Relaxed structures from a DFT study of gaseous SiF3(OSiH3); name: trifluoro(siloxy)silane

They can include metastable forms and fragments. An ion may have rearranged or come apart. Learned potentials proposed many of the starting structures.

The neutral form of SiF3(OSiH3) (3 F, 3 H, 1 O and 2 Si atoms, singlet), relaxed in ωB97X-D3(BJ):
9
pbc="F F F"
Si -0.673 -0.043 1.365
F 0.55 0.087 2.352
F -1.423 1.344 1.35
F -1.657 -1.127 1.941
Si 0.667 -0.037 -1.44
O -0.195 -0.459 -0.095
H 0.102 1.209 -2.005
H 2.082 0.173 -1.061
H 0.548 -1.146 -2.408

The cation of SiF3(OSiH3) (3 F, 3 H, 1 O and 2 Si atoms, charge +1, doublet), relaxed in ωB97X-D3(BJ):
9
pbc="F F F"
Si -0.778 0.145 1.494
F 0.293 0.215 2.62
F -1.541 1.493 1.323
F -1.747 -1.06 1.66
Si 0.586 0.021 -1.385
O 0.052 -0.117 0.078
H 0.097 1.059 -2.289
H 2.111 -0.369 -1.487
H 0.928 -1.385 -2.013

The anion of SiF3(OSiH3) (3 F, 3 H, 1 O and 2 Si atoms, charge -1, doublet), relaxed in ωB97X-D3(BJ):
9
pbc="F F F"
Si -0.577 0.202 1.211
F 0.301 -0.429 2.439
F -1.078 1.558 2.066
F -2.015 -0.574 1.305
Si 0.657 -0.123 -1.373
O 0.095 -0.833 -0.024
H -0.352 0.627 -2.178
H 1.82 0.794 -1.184
H 1.149 -1.223 -2.263
